Relaxed surfaces of Co3GeSi2 (P6/mmm)

Miller indices refer to the conventional cell with roughly a = 4.9 Å, c = 3.7 Å. A slab's termination, or an adsorbate's site, needn't be the most stable one. Unless it was free, the lattice is the bulk crystal's, which may come from another functional.

A (10-10) slab (12 Co, 4 Ge and 8 Si atoms), relaxed in r2SCAN with the first 12 atoms held:
24
Lattice="3.6908 0 0 0 4.862 0 0 0 29.4589" pbc="T T F"
Si 1.845 0 11.221
Co 0 1.215 11.922
Co 0 3.646 11.922
Si 1.845 2.431 12.624
Ge 0 0 14.028
Co 0 2.431 14.028
Si 1.845 2.431 15.431
Co 0 1.215 16.133
Co 0 3.646 16.133
Si 1.845 0 16.835
Co 0 0 18.238
Ge 0 2.431 18.238
Si 1.845 2.431 7.317
Co 0 1.263 7.806
Co 0 3.599 7.806
Si 1.845 0 8.28
Co 0 0 9.806
Ge 0 2.431 9.87
Si 1.845 0 19.671
Co 0 1.228 20.331
Co 0 3.634 20.331
Si 1.845 2.431 21.151
Ge 0 0 22.402
Co 0 2.431 22.459

A (0001) slab (12 Co, 4 Ge and 8 Si atoms), relaxed in r2SCAN with the first 12 atoms held:
24
Lattice="4.862 0 0 -2.431 4.2106 0 0 0 26.9378" pbc="T T F"
Ge 0 0 10.701
Co 2.431 0 10.701
Co -1.215 2.105 10.701
Co 1.215 2.105 10.701
Si 2.431 1.404 12.546
Si 0 2.807 12.546
Ge 0 0 14.392
Co 2.431 0 14.392
Co -1.215 2.105 14.392
Co 1.215 2.105 14.392
Si 2.431 1.404 16.237
Si 0 2.807 16.237
Ge 0 0 6.777
Co 2.431 0 7.101
Co -1.215 2.105 7.101
Co 1.215 2.105 7.101
Si 2.431 1.404 8.842
Si 0 2.807 8.842
Ge 0 0 18.126
Co 2.431 0 18.082
Co -1.215 2.105 18.082
Co 1.215 2.105 18.082
Si 2.431 1.404 19.944
Si 0 2.807 19.944

A (20-21) slab (18 Co, 6 Ge and 12 Si atoms), relaxed in r2SCAN with the first 12 atoms held:
36
Lattice="4.862 0 0 2.431 8.498 0 0 0 23.7731" pbc="T T F"
Si 4.862 6.624 10.667
Co 1.215 0.076 10.972
Co 3.646 0.076 10.972
Ge 2.431 4.326 10.972
Co 4.862 4.326 10.972
Si 4.862 2.027 11.277
Si 2.431 1.332 12.496
Co 1.215 3.282 12.801
Co 3.646 3.282 12.801
Ge 2.431 7.531 12.801
Co 4.862 7.531 12.801
Si 4.862 5.233 13.106
Si 4.862 0.284 7.054
Ge 4.862 6.356 7.295
Co 2.431 6.562 7.317
Co 1.286 2.144 7.444
Co 3.576 2.144 7.444
Si 2.431 4.152 7.594
Si 4.862 3.479 8.726
Ge 2.431 1.031 9.134
Co 3.64 5.392 9.148
Co 6.084 5.392 9.148
Co 4.862 1.175 9.191
Si 2.431 7.351 9.42
Si 2.431 4.506 14.353
Co 2.431 2.184 14.582
Ge 4.862 2.328 14.639
Co 3.64 6.465 14.625
Co 6.084 6.465 14.625
Si 4.862 8.378 15.047
Si 2.431 7.705 16.179
Co 1.145 1.215 16.329
Co 3.717 1.215 16.329
Co 2.431 5.294 16.456
Ge 4.862 5.501 16.478
Si 2.431 3.075 16.719

A (30-31) slab (24 Co, 8 Ge and 16 Si atoms), relaxed in r2SCAN with the first 18 atoms held:
48
Lattice="4.862 0 0 2.431 11.8459 0 0 0 23.8591" pbc="T T F"
Ge 2.431 1.953 10.29
Co 4.862 1.953 10.29
Si 4.862 7.627 10.946
Co 3.646 9.601 10.946
Co 6.077 9.601 10.946
Si 2.431 11.575 10.946
Ge 2.431 5.403 11.602
Co 4.862 5.403 11.602
Co 1.215 1.205 12.258
Co 3.646 1.205 12.258
Si 4.862 3.179 12.258
Si 4.862 11.076 12.258
Ge 2.431 8.853 12.913
Co 4.862 8.853 12.913
Si 2.431 2.68 13.569
Co 1.215 4.655 13.569
Co 3.646 4.655 13.569
Si 4.862 6.629 13.569
Si 2.431 9.126 7.077
Co 3.702 11.021 7.125
Co 6.022 11.021 7.125
Si 2.431 1.116 7.239
Ge 4.862 6.794 7.648
Co 2.431 6.991 7.662
Si 4.862 0.783 8.114
Co 1.267 2.688 8.389
Co 3.595 2.688 8.389
Si 2.431 4.679 8.372
Ge 4.862 10.225 8.977
Co 2.431 10.417 9.022
Si 4.862 4.215 9.551
Si 2.431 8.154 9.596
Co 3.64 6.179 9.653
Co 6.084 6.179 9.653
Co 2.431 0.403 14.186
Ge 4.862 0.542 14.215
Co 3.631 8.08 14.853
Co 6.093 8.08 14.853
Si 2.431 6.06 14.978
Si 4.862 10.033 14.985
Co 2.431 3.749 15.561
Ge 4.862 3.972 15.552
Co 3.573 11.546 16.051
Co 6.151 11.546 16.051
Si 2.431 1.598 16.166
Si 2.431 9.544 16.253
Co 2.431 7.347 16.839
Ge 4.862 7.368 16.785
